Relaxed structures from a DFT study of F on S's site in free-standing monolayer 2H-MoS2

They can include metastable forms and reference structures, such as a clean host or a free molecule. Learned potentials proposed many of the starting structures, and made any amorphous part.

A slab (FMo36S71, net moment 1 μB), relaxed in HSE06:
108
Lattice="18.902 0 0 -9.451 16.3696 0 0 0 19" pbc="T T F"
S 15.694 1.795 7.896
S -1.585 4.608 7.895
S -0.007 1.821 7.971
S 3.143 1.837 7.986
S 6.295 1.821 7.992
S 9.44 1.817 7.986
S 12.576 1.811 7.963
S 1.598 4.514 7.992
S 4.724 4.548 8.007
S 7.867 4.549 7.999
S 11.011 4.549 7.98
S 14.159 4.555 7.955
S -3.158 7.299 7.963
S 0.011 7.276 7.982
S 3.154 7.263 8.008
S 6.297 7.274 8.009
S 9.442 7.278 7.998
S 12.591 7.284 7.98
S -4.731 10.011 7.985
S -1.573 10.007 7.984
S 1.581 10 7.998
S 4.728 9.999 8.01
S 7.873 10.003 8.008
S 11.018 10.006 7.997
S -6.306 12.731 7.991
S -3.152 12.732 7.986
S 0.002 12.729 7.99
S 3.155 12.725 7.997
S 6.31 12.731 8.006
S 9.448 12.728 8.004
S 4.729 15.448 7.981
S -7.896 15.453 7.984
S -4.729 15.46 7.983
S -1.578 15.459 7.987
S 1.571 15.454 7.984
S 7.913 15.453 7.99
Mo 17.253 2.772 9.368
Mo 0.02 0.012 9.531
Mo 3.14 0.003 9.525
Mo 6.297 -0.001 9.535
Mo 12.601 0.002 9.522
Mo 15.769 0.005 9.51
Mo 1.571 2.7 9.533
Mo 4.723 2.724 9.547
Mo 7.872 2.726 9.541
Mo 11.021 2.726 9.525
Mo 14.164 2.722 9.489
Mo 0.002 5.437 9.51
Mo -3.152 5.468 9.489
Mo 9.447 5.455 9.541
Mo 12.596 5.458 9.517
Mo -4.728 8.187 9.525
Mo -1.578 8.182 9.523
Mo 1.574 8.179 9.544
Mo 11.024 8.185 9.54
Mo -6.303 10.914 9.539
Mo -3.151 10.913 9.533
Mo 0 10.91 9.538
Mo -7.875 13.641 9.545
Mo -4.729 13.642 9.534
Mo -1.577 13.64 9.535
Mo 1.576 13.64 9.538
Mo 4.729 13.642 9.542
Mo -0.002 16.368 9.533
Mo 3.144 5.44 9.557
Mo 6.298 5.454 9.555
Mo 4.723 8.179 9.558
Mo 7.873 8.184 9.554
Mo 3.15 10.911 9.55
Mo 6.303 10.914 9.557
Mo 9.45 10.913 9.553
Mo 7.885 13.65 9.555
F 0.243 1.674 10.84
S 15.795 1.845 11.015
S -1.578 4.496 11.017
S 14.185 4.54 11.04
S 3.14 1.812 11.082
S 6.301 1.812 11.089
S 9.454 1.816 11.081
S 12.612 1.823 11.063
S 1.541 4.51 11.079
S 4.723 4.538 11.103
S 7.879 4.541 11.094
S 11.033 4.543 11.076
S -3.151 7.262 11.063
S -0.011 7.252 11.069
S 3.14 7.265 11.1
S 6.3 7.272 11.105
S 9.455 7.271 11.093
S 12.606 7.268 11.075
S -4.724 9.999 11.08
S -1.579 9.995 11.078
S 1.569 9.999 11.092
S 4.723 10.003 11.102
S 7.877 10.003 11.104
S 11.031 10 11.093
S -6.296 12.731 11.088
S -3.152 12.731 11.081
S -0.002 12.731 11.084
S 3.15 12.737 11.091
S 6.302 12.742 11.098
S 9.456 12.734 11.101
S -7.877 15.467 11.081
S -4.735 15.463 11.078
S -1.577 15.459 11.081
S 1.58 15.465 11.078
S 4.739 15.478 11.068
S 7.889 15.502 11.077

A slab (FMo36S71, net moment 1 μB), relaxed in HSE06:
108
Lattice="18.902 0 0 -9.451 16.3696 0 0 0 19" pbc="T T F"
S 15.691 1.797 7.897
S -1.586 4.61 7.897
S -0.009 1.824 7.969
S 3.143 1.84 7.98
S 6.297 1.823 7.988
S 9.441 1.819 7.985
S 12.576 1.813 7.965
S 1.597 4.517 7.989
S 4.725 4.551 8.003
S 7.868 4.552 7.997
S 11.012 4.551 7.982
S 14.159 4.557 7.957
S -3.159 7.3 7.965
S 0.01 7.278 7.982
S 3.153 7.266 8.006
S 6.297 7.277 8.008
S 9.442 7.28 7.999
S 12.591 7.286 7.982
S -4.731 10.012 7.986
S -1.573 10.009 7.985
S 1.581 10.002 7.998
S 4.728 10.002 8.01
S 7.873 10.006 8.008
S 11.018 10.008 7.997
S -6.307 12.733 7.989
S -3.151 12.733 7.985
S 0.002 12.731 7.991
S 3.155 12.728 7.998
S 6.31 12.734 8.007
S 9.447 12.73 8.003
S -7.898 15.455 7.98
S -4.728 15.462 7.979
S -1.577 15.46 7.985
S 1.572 15.455 7.985
S 4.729 15.45 7.983
S 7.912 15.456 7.989
Mo 17.25 2.773 9.368
Mo 0.02 0.015 9.528
Mo 3.14 0.006 9.52
Mo 6.297 0.002 9.531
Mo 9.449 0 9.533
Mo 12.601 0.004 9.524
Mo 15.768 0.007 9.51
Mo 1.572 2.703 9.528
Mo 4.724 2.726 9.542
Mo 7.871 2.728 9.539
Mo 11.021 2.728 9.527
Mo 14.163 2.723 9.491
Mo 0.002 5.439 9.51
Mo -3.153 5.47 9.491
Mo 9.447 5.457 9.541
Mo 12.595 5.46 9.519
Mo -4.729 8.19 9.527
Mo -1.579 8.183 9.524
Mo 1.574 8.18 9.543
Mo 11.024 8.187 9.541
Mo -6.303 10.917 9.539
Mo -3.151 10.915 9.533
Mo 0 10.912 9.539
Mo -7.875 13.644 9.543
Mo -4.729 13.644 9.531
Mo -1.577 13.642 9.534
Mo 1.576 13.642 9.539
Mo 4.729 13.645 9.544
Mo 3.144 5.443 9.554
Mo 6.298 5.456 9.552
Mo 4.723 8.181 9.556
Mo 7.873 8.186 9.554
Mo 3.15 10.913 9.551
Mo 6.303 10.917 9.557
Mo 9.45 10.916 9.553
Mo 7.885 13.653 9.554
F 0.244 1.678 10.837
S 15.794 1.847 11.017
S -1.578 4.497 11.017
S 14.185 4.542 11.043
S 3.141 1.814 11.077
S 6.3 1.814 11.085
S 9.453 1.818 11.081
S 12.61 1.825 11.065
S 1.543 4.512 11.076
S 4.723 4.539 11.099
S 7.878 4.543 11.092
S 11.032 4.546 11.077
S -3.151 7.264 11.065
S -0.01 7.253 11.07
S 3.14 7.266 11.098
S 6.299 7.273 11.103
S 9.454 7.273 11.093
S 12.606 7.271 11.077
S -4.724 10.002 11.081
S -1.579 9.997 11.079
S 1.569 10 11.092
S 4.723 10.005 11.102
S 7.877 10.006 11.103
S 11.031 10.004 11.093
S -6.297 12.735 11.086
S -3.153 12.734 11.08
S -0.003 12.733 11.084
S 3.15 12.739 11.092
S 6.303 12.745 11.099
S 9.456 12.738 11.099
S -7.876 15.47 11.077
S -4.736 15.466 11.074
S -1.578 15.461 11.08
S 1.579 15.467 11.079
S 4.739 15.48 11.07
S 7.891 15.505 11.076

A slab (FMo36S71, charge -1, net moment 2 μB), relaxed in HSE06:
108
Lattice="18.902 0 0 -9.451 16.3696 0 0 0 19" pbc="T T F"
S 3.187 1.795 7.916
S 15.712 1.795 7.915
S -1.59 4.597 7.906
S 1.588 4.597 7.907
S -0.002 1.82 7.963
S 6.313 1.811 7.967
S 9.449 1.815 7.98
S 12.585 1.811 7.966
S 4.731 4.55 7.965
S 7.877 4.546 7.98
S 11.021 4.546 7.979
S 14.167 4.55 7.964
S -3.158 7.295 7.968
S -0.002 7.301 7.962
S 3.155 7.295 7.969
S 6.302 7.28 7.984
S 9.449 7.277 7.99
S 12.597 7.28 7.983
S -4.73 10.011 7.989
S -1.578 10.018 7.981
S 1.575 10.017 7.981
S 4.727 10.011 7.99
S 7.875 10.005 7.996
S 11.023 10.005 7.995
S -6.307 12.733 7.993
S -3.153 12.734 7.987
S -0.002 12.736 7.986
S 3.15 12.734 7.987
S 6.303 12.733 7.994
S 9.449 12.727 7.998
S -7.908 15.453 7.99
S -4.729 15.451 7.979
S -1.575 15.457 7.981
S 1.572 15.457 7.981
S 4.726 15.451 7.979
S 7.905 15.453 7.989
Mo 1.621 2.767 9.394
Mo 17.277 2.767 9.393
Mo -0.002 0 9.548
Mo 6.299 0 9.523
Mo 9.449 -0.002 9.529
Mo 12.6 0 9.523
Mo 4.729 2.718 9.498
Mo 7.874 2.725 9.525
Mo 11.024 2.725 9.524
Mo 14.17 2.717 9.497
Mo -3.147 5.465 9.497
Mo -0.002 5.465 9.486
Mo 3.144 5.465 9.498
Mo 6.299 5.455 9.522
Mo 9.449 5.454 9.531
Mo 12.6 5.455 9.521
Mo -4.727 8.188 9.529
Mo -1.578 8.194 9.518
Mo 1.574 8.194 9.518
Mo 4.723 8.188 9.53
Mo 7.873 8.184 9.538
Mo 11.025 8.184 9.537
Mo -6.303 10.915 9.541
Mo -3.151 10.918 9.535
Mo -0.002 10.918 9.532
Mo 3.148 10.918 9.535
Mo 6.299 10.915 9.541
Mo 9.449 10.911 9.546
Mo -4.726 13.642 9.535
Mo -1.577 13.643 9.533
Mo 1.574 13.643 9.533
Mo 4.723 13.642 9.535
Mo 7.877 13.64 9.544
Mo 11.022 13.64 9.544
Mo -6.314 16.364 9.517
Mo 6.31 16.364 9.516
F -0.001 1.527 10.924
S 3.101 1.838 11.026
S 15.797 1.838 11.025
S -1.554 4.511 11.02
S 1.55 4.511 11.02
S 4.708 4.537 11.048
S 14.19 4.537 11.047
S 6.287 1.82 11.066
S 9.449 1.818 11.074
S 12.611 1.82 11.066
S 7.869 4.543 11.073
S 11.03 4.543 11.073
S -3.144 7.266 11.064
S -0.002 7.266 11.052
S 3.14 7.266 11.065
S 6.293 7.268 11.077
S 9.449 7.269 11.082
S 12.606 7.268 11.077
S -4.723 10.001 11.082
S -1.575 10.002 11.077
S 1.572 10.002 11.077
S 4.72 10.002 11.083
S 7.872 10 11.089
S 11.027 10 11.089
S -6.299 12.734 11.087
S -3.151 12.736 11.083
S -0.002 12.735 11.081
S 3.148 12.736 11.083
S 6.296 12.735 11.087
S 9.449 12.731 11.094
S -7.875 15.469 11.08
S -4.735 15.47 11.07
S -1.58 15.465 11.076
S 1.577 15.465 11.076
S 4.732 15.47 11.07
S 7.871 15.469 11.08

A slab (FMo36S71, charge +1), relaxed in rev-vdW-DF2:
108
Lattice="19.0201 0 0 -9.5101 16.4719 0 0 0 19" pbc="T T F"
S 0.001 1.83 7.897
S 3.172 1.855 7.926
S 15.85 1.856 7.924
S -1.608 4.564 7.924
S 1.607 4.563 7.925
S -0.001 7.314 7.942
S -7.946 15.544 7.927
S 7.948 15.543 7.925
S -4.76 15.56 7.944
S 4.762 15.56 7.941
S 6.34 1.838 7.955
S 9.51 1.835 7.959
S 12.681 1.838 7.952
S 4.762 4.58 7.956
S 7.927 4.579 7.962
S 11.093 4.579 7.961
S 14.257 4.58 7.955
S -3.177 7.316 7.953
S 3.176 7.316 7.953
S 6.344 7.321 7.962
S 9.509 7.321 7.965
S 12.675 7.321 7.962
S -4.76 10.064 7.959
S -1.588 10.062 7.952
S 1.587 10.062 7.952
S 4.759 10.063 7.958
S 7.927 10.062 7.962
S 11.092 10.062 7.962
S -6.348 12.808 7.954
S -3.175 12.811 7.953
S -0.001 12.811 7.952
S 3.174 12.811 7.952
S 6.348 12.808 7.953
S 9.51 12.802 7.956
S -1.587 15.56 7.953
S 1.587 15.561 7.952
Mo 0.001 0.011 9.47
Mo 3.146 0.015 9.492
Mo 6.331 0.006 9.517
Mo 9.51 0.002 9.522
Mo 12.69 0.006 9.515
Mo 15.877 0.015 9.49
Mo -1.575 2.74 9.469
Mo 1.577 2.74 9.47
Mo 4.749 2.748 9.522
Mo 7.923 2.748 9.528
Mo 11.098 2.748 9.527
Mo 14.273 2.748 9.52
Mo -0.001 5.461 9.49
Mo 3.168 5.483 9.522
Mo 6.341 5.491 9.531
Mo 9.51 5.491 9.534
Mo 12.678 5.491 9.53
Mo 15.851 5.483 9.52
Mo -1.586 8.225 9.516
Mo 1.585 8.225 9.516
Mo 4.756 8.232 9.527
Mo 7.925 8.236 9.534
Mo 11.094 8.236 9.533
Mo 14.263 8.232 9.527
Mo -3.173 10.979 9.522
Mo 0 10.977 9.518
Mo 3.172 10.98 9.521
Mo 6.343 10.982 9.527
Mo 9.509 10.98 9.531
Mo 12.676 10.982 9.528
Mo -4.765 13.731 9.518
Mo -1.589 13.728 9.519
Mo 1.588 13.728 9.518
Mo 4.765 13.731 9.515
Mo 7.931 13.732 9.521
Mo 11.089 13.731 9.522
F 0.003 1.83 10.72
S 3.13 1.837 11.063
S 6.332 1.83 11.091
S 9.511 1.829 11.094
S 12.689 1.83 11.089
S 15.892 1.836 11.061
S -1.571 4.537 11.061
S 1.569 4.536 11.063
S 4.752 4.574 11.095
S 7.924 4.574 11.101
S 11.096 4.574 11.1
S 14.268 4.574 11.093
S -3.166 7.313 11.089
S -0.001 7.29 11.072
S 3.165 7.314 11.09
S 6.338 7.321 11.101
S 9.51 7.321 11.103
S 12.681 7.321 11.1
S -4.755 10.066 11.094
S -1.584 10.058 11.085
S 1.583 10.058 11.085
S 4.754 10.067 11.093
S 7.924 10.068 11.101
S 11.095 10.067 11.101
S -6.345 12.819 11.091
S -3.176 12.816 11.086
S 0 12.811 11.085
S 3.176 12.817 11.085
S 6.344 12.82 11.089
S 9.51 12.815 11.095
S -7.95 15.591 11.063
S -4.781 15.572 11.074
S -1.592 15.559 11.086
S 1.593 15.559 11.085
S 4.782 15.572 11.071
S 7.952 15.591 11.062

A slab (FMo36S71, net moment 1 μB), relaxed in rev-vdW-DF2:
108
Lattice="19.0201 0 0 -9.5101 16.4719 0 0 0 19" pbc="T T F"
S 0.004 1.833 7.939
S 3.216 1.824 7.881
S 6.36 1.828 7.943
S 1.603 4.618 7.881
S 4.772 4.585 7.937
S 3.178 7.339 7.943
S 9.517 1.831 7.964
S 12.682 1.834 7.967
S 15.853 1.848 7.955
S -1.607 4.543 7.96
S 7.937 4.579 7.961
S 11.101 4.579 7.976
S 14.264 4.577 7.979
S -3.174 7.308 7.98
S -0.008 7.32 7.954
S 6.349 7.329 7.961
S 9.516 7.325 7.977
S 12.681 7.321 7.984
S -4.76 10.063 7.983
S -1.592 10.063 7.971
S 1.583 10.069 7.96
S 4.759 10.072 7.964
S 7.931 10.069 7.975
S 11.096 10.067 7.984
S -6.353 12.814 7.98
S -3.176 12.807 7.971
S -0.003 12.81 7.966
S 3.17 12.812 7.963
S 6.344 12.811 7.967
S 9.511 12.81 7.979
S -7.964 15.554 7.96
S -4.76 15.55 7.953
S -1.583 15.553 7.96
S 1.586 15.557 7.963
S 4.755 15.557 7.957
S 7.942 15.55 7.955
Mo 1.639 2.776 9.38
Mo 3.152 0.016 9.498
Mo 6.337 0.004 9.518
Mo 9.51 0 9.53
Mo 12.683 0.001 9.53
Mo 15.859 0.005 9.516
Mo 19 0.02 9.519
Mo 4.763 2.743 9.492
Mo 7.927 2.745 9.526
Mo 11.097 2.744 9.538
Mo 14.265 2.743 9.54
Mo 17.442 2.718 9.52
Mo 0.004 5.467 9.499
Mo 3.172 5.498 9.492
Mo 6.344 5.493 9.52
Mo 9.512 5.491 9.54
Mo 12.682 5.489 9.55
Mo 15.856 5.474 9.548
Mo -1.583 8.228 9.535
Mo 1.587 8.231 9.518
Mo 4.756 8.238 9.526
Mo 7.926 8.238 9.54
Mo -3.171 10.98 9.544
Mo -0.001 10.978 9.533
Mo 3.17 10.981 9.53
Mo 6.34 10.983 9.538
Mo 9.509 10.984 9.549
Mo -4.761 13.732 9.535
Mo -1.588 13.727 9.533
Mo 1.585 13.726 9.531
Mo 4.757 13.728 9.53
Mo 7.923 13.728 9.539
Mo 11.083 13.74 9.548
Mo -4.753 8.231 9.551
Mo 11.096 8.237 9.551
Mo -6.344 10.985 9.551
F -0.232 1.697 10.858
S 3.118 1.854 11.037
S 1.58 4.518 11.037
S 6.327 1.834 11.084
S 9.506 1.828 11.1
S 12.68 1.824 11.105
S 15.864 1.826 11.091
S -1.549 4.537 11.089
S 4.746 4.57 11.066
S 7.918 4.573 11.098
S 11.093 4.571 11.111
S 14.268 4.567 11.116
S -3.159 7.31 11.111
S 0.009 7.292 11.081
S 3.167 7.307 11.084
S 6.334 7.316 11.097
S 9.506 7.319 11.112
S 12.682 7.319 11.119
S -4.753 10.067 11.115
S -1.58 10.06 11.105
S 1.585 10.056 11.094
S 4.751 10.063 11.1
S 7.92 10.066 11.111
S 11.094 10.069 11.119
S -6.344 12.827 11.111
S -3.173 12.819 11.105
S -0.001 12.811 11.099
S 3.17 12.812 11.097
S 6.335 12.814 11.105
S 9.504 12.819 11.115
S -7.941 15.608 11.088
S -4.775 15.579 11.08
S -1.593 15.562 11.094
S 1.586 15.557 11.098
S 4.766 15.563 11.092
S 7.929 15.571 11.091

A slab (FMo36S71, charge -1, net moment 2 μB), relaxed in rev-vdW-DF2:
108
Lattice="19.0201 0 0 -9.5101 16.4719 0 0 0 19" pbc="T T F"
S 0 1.828 7.928
S 3.198 1.825 7.899
S 6.351 1.827 7.943
S 12.67 1.827 7.942
S 15.824 1.825 7.9
S -1.604 4.595 7.896
S 1.603 4.593 7.897
S 4.763 4.577 7.943
S 14.257 4.577 7.943
S -3.176 7.327 7.945
S 0 7.33 7.933
S 3.176 7.326 7.944
S -4.757 15.553 7.947
S 4.758 15.553 7.946
S 9.51 1.829 7.954
S 7.928 4.576 7.956
S 11.092 4.576 7.956
S 6.343 7.323 7.959
S 9.51 7.323 7.965
S 12.677 7.324 7.959
S -4.759 10.07 7.961
S -1.587 10.073 7.95
S 1.587 10.073 7.95
S 4.758 10.069 7.961
S 7.927 10.069 7.968
S 11.093 10.069 7.968
S -6.346 12.815 7.963
S -3.172 12.812 7.955
S 0 12.813 7.953
S 3.172 12.812 7.955
S 6.346 12.815 7.963
S 9.51 12.811 7.968
S -7.951 15.553 7.952
S -1.583 15.554 7.951
S 1.584 15.554 7.951
S 7.952 15.553 7.951
Mo 1.616 2.758 9.413
Mo 17.407 2.762 9.414
Mo -0.001 0.007 9.524
Mo 3.159 0.006 9.501
Mo 6.34 0 9.514
Mo 9.51 -0.002 9.52
Mo 12.681 0 9.513
Mo 15.862 0.006 9.501
Mo 4.758 2.736 9.498
Mo 7.926 2.743 9.521
Mo 11.095 2.743 9.52
Mo 14.262 2.737 9.497
Mo -3.166 5.487 9.5
Mo -0.001 5.479 9.477
Mo 3.165 5.486 9.5
Mo 6.34 5.488 9.519
Mo 9.51 5.489 9.527
Mo 12.68 5.488 9.519
Mo -4.754 8.235 9.523
Mo -1.583 8.237 9.509
Mo 1.583 8.237 9.509
Mo 4.753 8.235 9.523
Mo 7.924 8.237 9.532
Mo 11.096 8.237 9.532
Mo -6.34 10.984 9.531
Mo -3.169 10.983 9.524
Mo 0 10.981 9.519
Mo 3.169 10.983 9.524
Mo 6.34 10.984 9.531
Mo 9.51 10.984 9.537
Mo -7.93 13.732 9.534
Mo -4.753 13.731 9.523
Mo -1.586 13.727 9.521
Mo 1.586 13.727 9.52
Mo 4.753 13.731 9.522
Mo 7.929 13.732 9.533
F -0.004 1.604 10.904
S 3.123 1.844 11.05
S 15.899 1.844 11.048
S -1.558 4.53 11.044
S 1.558 4.527 11.042
S 6.331 1.828 11.083
S 9.511 1.827 11.088
S 12.691 1.828 11.082
S 4.743 4.565 11.07
S 7.921 4.572 11.09
S 11.099 4.572 11.09
S 14.277 4.564 11.07
S -3.159 7.309 11.079
S 0 7.298 11.06
S 3.159 7.308 11.079
S 6.334 7.315 11.092
S 9.51 7.318 11.097
S 12.686 7.315 11.092
S -4.751 10.065 11.093
S -1.582 10.06 11.085
S 1.582 10.06 11.085
S 4.75 10.064 11.093
S 7.922 10.067 11.101
S 11.098 10.067 11.101
S -6.337 12.82 11.095
S -3.169 12.814 11.091
S 0 12.811 11.087
S 3.169 12.814 11.091
S 6.336 12.82 11.095
S 9.51 12.817 11.104
S -7.926 15.58 11.087
S -4.767 15.57 11.076
S -1.588 15.559 11.085
S 1.589 15.559 11.085
S 4.768 15.57 11.076
S 7.926 15.579 11.088
